Relaxed crystal structures

LiTiS2 (R-3m), relaxed in r2SCAN:
{"group": "R-3m", "cell": {"a": 3.516, "c": 18.205}, "sites": [["Li", "3a", 0, 0, 0], ["Ti", "3b", 0, 0, 0.5], ["S", "6c", 0, 0, 0.2452]]}

Ti2BS (R-3m), relaxed in PBEsol:
{"group": "R-3m", "cell": {"a": 3.268, "c": 16.781}, "sites": [["Ti", "6c", 0, 0, 0.2625], ["B", "3a", 0, 0, 0], ["S", "3b", 0, 0, 0.5]]}

Sc2BS (R-3m), relaxed in r2SCAN:
{"group": "R-3m", "cell": {"a": 3.49, "c": 18.638}, "sites": [["Sc", "6c", 0, 0, 0.2569], ["B", "3a", 0, 0, 0], ["S", "3b", 0, 0, 0.5]]}

Zr2BSe (R-3m), relaxed in r2SCAN:
{"group": "R-3m", "cell": {"a": 3.585, "c": 19.005}, "sites": [["Zr", "6c", 0, 0, 0.2665], ["B", "3a", 0, 0, 0], ["Se", "3b", 0, 0, 0.5]]}

LiAl3 (R-3m), relaxed in PBEsol:
{"group": "R-3m", "cell": {"a": 2.871, "c": 27.456}, "sites": [["Li", "3a", 0, 0, 0], ["Al", "3b", 0, 0, 0.5], ["Al", "6c", 0, 0, 0.2501]]}

LiAl3 (R-3m), relaxed in r2SCAN:
{"group": "R-3m", "cell": {"a": 2.86, "c": 27.514}, "sites": [["Li", "3a", 0, 0, 0], ["Al", "3b", 0, 0, 0.5], ["Al", "6c", 0, 0, 0.2495]]}

Ru3Rh (R-3m), relaxed in r2SCAN:
{"group": "R-3m", "cell": {"a": 2.676, "c": 26.28}, "sites": [["Rh", "3a", 0, 0, 0], ["Ru", "3b", 0, 0, 0.5], ["Ru", "6c", 0, 0, 0.2489]]}

RuRh3 (R-3m), relaxed in PBEsol:
{"group": "R-3m", "cell": {"a": 2.668, "c": 26.196}, "sites": [["Ru", "3a", 0, 0, 0], ["Rh", "3b", 0, 0, 0.5], ["Rh", "6c", 0, 0, 0.2512]]}

MgAl3 (R-3m), relaxed in PBEsol:
{"group": "R-3m", "cell": {"a": 2.931, "c": 28.378}, "sites": [["Mg", "3a", 0, 0, 0], ["Al", "3b", 0, 0, 0.5], ["Al", "6c", 0, 0, 0.2463]]}

MgAl3 (R-3m), relaxed in r2SCAN:
{"group": "R-3m", "cell": {"a": 2.92, "c": 28.306}, "sites": [["Mg", "3a", 0, 0, 0], ["Al", "3b", 0, 0, 0.5], ["Al", "6c", 0, 0, 0.2463]]}
